Relaxed crystal structures

HoAgF4 (I41/amd), relaxed in r2SCAN:
{"group": "I4_1/amd", "origin": 2, "cell": {"a": 5.603, "c": 10.652}, "sites": [["Ag", "4a", 0, 0.75, 0.125], ["Ho", "4b", 0, 0.25, 0.375], ["F", "16f", 0.2835, 0, 0]]}

Cs3Ho2F9 (R3m), relaxed in r2SCAN:
{"group": "R3m", "cell": {"a": 6.679, "c": 22.78}, "sites": [["Cs", "3a", 0, 0, 0.329], ["Cs", "3a", 0, 0, 0.7674], ["Cs", "3a", 0, 0, 0.539], ["Ho", "3a", 0, 0, 0.0791], ["Ho", "3a", 0, 0, 0.9337], ["F", "9b", 0.8655, 0.1345, 0.0052], ["F", "9b", 0.1708, 0.8292, 0.1072], ["F", "9b", 0.1553, 0.8447, 0.8878]]}

Na2Ho3F11 (P1), relaxed in r2SCAN:
{"group": "P1", "cell": {"a": 5.576, "b": 6.062, "c": 7.089, "alpha": 89.79, "beta": 89.94, "gamma": 115.62}, "sites": [["Ho", "1a", 0, 0, 0.236], ["Ho", "1a", -0.0068, -0.0038, 0.7569], ["Ho", "1a", 0.7315, 0.3971, 0.4953], ["Na", "1a", 0.687, 0.3538, 0.9891], ["Na", "1a", 0.3455, 0.627, 0.0416], ["F", "1a", 0.7182, 0.9832, -0.0004], ["F", "1a", 0.0559, 0.7766, -0.0015], ["F", "1a", 0.2337, 0.2376, -0.0058], ["F", "1a", 0.7898, 0.0386, 0.4939], ["F", "1a", 0.0529, 0.7845, 0.4927], ["F", "1a", 0.9928, 0.3726, 0.2581], ["F", "1a", 0.6592, 0.626, 0.2611], ["F", "1a", 0.4224, 0.1515, 0.3006], ["F", "1a", 0.9722, 0.3596, 0.7352], ["F", "1a", 0.6656, 0.6235, 0.7314], ["F", "1a", 0.4097, 0.1534, 0.6799]]}

Ho3Ag2F11 (Pm), relaxed in r2SCAN:
{"group": "Pm", "cell": {"a": 5.573, "b": 7.169, "c": 6.173, "beta": 113.89}, "sites": [["Ag", "1a", 0, 0, 0], ["Ag", "1a", 0.3353, 0, 0.7526], ["Ho", "1b", 0.3758, 0.5, 0.7852], ["Ho", "2c", 0.6401, 0.245, 0.3801], ["F", "1a", 0.3653, 0, 0.3671], ["F", "1a", 0.6946, 0, 0.165], ["F", "1a", 0.8565, 0, 0.5981], ["F", "1b", 0.4291, 0.5, 0.4228], ["F", "1b", 0.7047, 0.5, 0.1715], ["F", "2c", 0.0551, 0.3158, 0.5527], ["F", "2c", 0.3161, 0.2781, 0.0206], ["F", "2c", 0.6294, 0.2711, 0.7433]]}

Li2Ho3F11 (P1), relaxed in r2SCAN:
{"group": "P1", "cell": {"a": 5.239, "b": 5.845, "c": 7.228, "alpha": 88.49, "beta": 91.35, "gamma": 111.4}, "sites": [["Ho", "1a", 0, 0, 0.236], ["Ho", "1a", 1.002, 0.9883, 0.7653], ["Ho", "1a", 0.7323, 0.4106, 0.4926], ["Li", "1a", 0.6302, 0.3055, 0.9091], ["Li", "1a", 0.3002, 0.5692, 0.0999], ["F", "1a", 0.7294, 1.0146, -0.0059], ["F", "1a", 0.0966, 0.7785, 0.0143], ["F", "1a", 0.2645, 0.2532, 0.9994], ["F", "1a", 0.8091, 0.0507, 0.4977], ["F", "1a", 0.0686, 0.776, 0.4937], ["F", "1a", 1.0123, 0.3859, 0.2661], ["F", "1a", 0.6322, 0.6487, 0.2661], ["F", "1a", 0.4222, 0.1582, 0.3177], ["F", "1a", 0.9687, 0.3567, 0.7403], ["F", "1a", 0.6688, 0.6277, 0.7342], ["F", "1a", 0.4267, 0.1546, 0.6886]]}

Na2Ho3F11 (P1), relaxed in PBEsol:
{"group": "P1", "cell": {"a": 5.626, "b": 6.038, "c": 7.059, "alpha": 89.81, "beta": 89.99, "gamma": 115.73}, "sites": [["Ho", "1a", 0, 0, 0.236], ["Ho", "1a", 0.9932, 0.9961, 0.7553], ["Ho", "1a", 0.7297, 0.3941, 0.4945], ["Na", "1a", 0.6824, 0.3506, 0.9876], ["Na", "1a", 0.3446, 0.6304, 0.05], ["F", "1a", 0.7219, 0.981, 0.9991], ["F", "1a", 0.0572, 0.7794, 0.998], ["F", "1a", 0.2292, 0.2388, 0.9936], ["F", "1a", 0.7855, 0.0344, 0.4927], ["F", "1a", 0.051, 0.7843, 0.4914], ["F", "1a", 0.9909, 0.3699, 0.2605], ["F", "1a", 0.6639, 0.6254, 0.2611], ["F", "1a", 0.4191, 0.1512, 0.2997], ["F", "1a", 0.9683, 0.3555, 0.7324], ["F", "1a", 0.6713, 0.623, 0.7288], ["F", "1a", 0.406, 0.1541, 0.6783]]}
